Relaxed point defects in NdPtAl (Pnma)

Each is one defect in a periodic cell, named by the atoms that it adds and removes. Nearby atoms may have rearranged, and its site needn't be the most stable one. Unless it was free, the lattice is the bulk crystal's, which may come from another functional.

One Nd vacancy (Al16Nd15Pt16), relaxed in r2SCAN:
47
Lattice="-7.1578 0 7.804 7.1578 -8.9887 0 14.3155 -17.9773 15.608" pbc="T T T"
Al 6.21 -10.009 3.226
Al 1 -3.439 4.409
Pt 5.587 -7.865 4.785
Pt -1.537 -3.414 4.814
Nd 3.348 -5.653 5.304
Nd -3.81 -1.088 5.304
Nd 6.93 -10.099 6.297
Nd -0.202 -5.769 6.55
Pt 9.169 -12.364 6.871
Pt 2.106 -7.865 6.944
Al 4.64 -7.865 7.272
Al -2.573 -3.371 7.253
Al 9.728 -14.584 8.323
Al 2.57 -10.134 8.323
Pt 5.156 -10.12 8.671
Pt -2.113 -5.586 8.675
Nd 7.371 -12.306 9.183
Nd 10.873 -16.854 10.218
Nd 3.837 -12.376 10.306
Pt 8.736 -14.559 10.751
Pt 1.578 -10.16 10.751
Al 6.21 -14.71 11.03
Al 13.32 -19.063 11.238
Al 0.902 -7.865 11.874
Al 8.157 -12.291 12.213
Pt 12.721 -16.854 12.603
Pt 5.621 -12.316 12.618
Nd 10.5 -14.625 13.073
Nd 3.342 -10.093 13.073
Nd 6.93 -14.62 14.101
Nd 14.113 -18.95 14.354
Pt 16.326 -21.343 14.675
Pt 9.119 -16.854 14.652
Al 11.674 -16.854 15.089
Al 4.584 -12.359 15.057
Al 16.844 -23.597 16.086
Al 9.686 -19.099 16.086
Pt 12.203 -19.133 16.479
Pt 5.156 -14.599 16.475
Nd 14.529 -21.402 16.987
Nd 7.371 -16.854 16.99
Nd 18.171 -25.842 18.072
Nd 10.994 -21.332 18.11
Pt 15.882 -23.619 18.594
Pt 8.725 -19.077 18.594
Al 13.32 -23.633 19.042
Al 8.148 -16.854 20.023

One Pt vacancy (Al16Nd16Pt15), relaxed in r2SCAN:
47
Lattice="-7.1578 0 7.804 7.1578 -8.9887 0 14.3155 -17.9773 15.608" pbc="T T T"
Al 6.123 -10.092 3.358
Al 1.038 -3.35 4.423
Pt 5.599 -7.865 4.824
Pt -1.539 -3.39 4.8
Nd 3.351 -5.601 5.298
Nd -3.807 -1.141 5.298
Nd 6.903 -10.159 6.391
Nd -0.217 -5.611 6.374
Pt 9.182 -12.354 6.916
Pt 2.064 -7.865 6.883
Al 4.642 -7.865 7.273
Al -2.568 -3.375 7.308
Al 9.719 -14.594 8.316
Al 2.562 -10.125 8.316
Pt 5.131 -10.1 8.68
Pt -2.053 -5.621 8.688
Nd 0.252 -7.865 9.131
Nd 7.36 -12.383 9.23
Nd 10.939 -16.854 10.279
Nd 3.816 -12.285 10.354
Pt 8.707 -14.625 10.842
Pt 1.549 -10.093 10.842
Al 13.289 -19.035 11.159
Al 6.123 -14.627 11.162
Al 0.912 -7.865 12.111
Al 8.196 -12.381 12.227
Pt 12.705 -16.854 12.639
Pt 5.619 -12.341 12.604
Nd 10.507 -14.678 13.189
Nd 3.349 -10.041 13.189
Nd 14.098 -19.107 14.178
Nd 6.903 -14.56 14.195
Pt 16.34 -21.353 14.72
Al 4.59 -12.355 15.112
Al 11.84 -16.854 15.15
Al 16.89 -23.455 16.223
Al 9.732 -19.241 16.223
Pt 12.263 -19.098 16.492
Pt 5.131 -14.618 16.484
Nd 7.481 -16.854 16.858
Nd 14.517 -21.325 17.034
Nd 18.11 -25.842 18.127
Nd 10.974 -21.422 18.158
Pt 15.845 -23.591 18.623
Pt 8.687 -19.105 18.623
Al 13.289 -23.661 18.963
Al 8.121 -16.854 19.97

One Al vacancy (Al15Nd16Pt16), relaxed in r2SCAN:
47
Lattice="-7.1578 0 7.804 7.1578 -8.9887 0 14.3155 -17.9773 15.608" pbc="T T T"
Al 6.107 -10.215 3.343
Al 0.976 -3.404 4.445
Pt 5.58 -7.865 4.647
Pt -1.587 -3.413 4.799
Nd 3.394 -5.65 5.306
Nd -3.764 -1.091 5.306
Nd 7.013 -9.955 6.268
Nd -0.198 -5.668 6.436
Pt 9.179 -12.355 6.896
Pt 2.033 -7.865 6.99
Al 4.635 -7.865 7.26
Al -2.557 -3.349 7.256
Al 9.72 -14.614 8.305
Al 2.562 -10.105 8.305
Pt 5.164 -10.095 8.62
Pt -2.028 -5.583 8.687
Nd 7.341 -12.287 9.165
Nd 0.239 -7.865 9.503
Nd 10.925 -16.854 10.259
Nd 3.783 -12.308 10.294
Pt 8.718 -14.473 10.763
Pt 1.56 -10.246 10.763
Al 6.107 -14.504 11.147
Al 13.281 -19.086 11.214
Al 8.134 -12.326 12.249
Pt 12.748 -16.854 12.571
Pt 5.57 -12.317 12.603
Nd 10.497 -14.667 13.139
Nd 3.339 -10.052 13.139
Nd 7.013 -14.764 14.072
Nd 14.118 -19.051 14.24
Pt 16.337 -21.353 14.7
Pt 9.275 -16.854 14.977
Al 11.864 -16.854 15.105
Al 4.601 -12.381 15.06
Al 16.881 -23.546 16.15
Al 9.723 -19.15 16.15
Pt 5.164 -14.624 16.424
Pt 12.288 -19.136 16.491
Nd 14.499 -21.421 16.969
Nd 7.333 -16.854 17.077
Nd 18.11 -25.842 18.06
Nd 10.941 -21.399 18.098
Pt 15.871 -23.585 18.645
Pt 8.713 -19.112 18.645
Al 13.281 -23.61 19.018
Al 8.195 -16.854 20.067
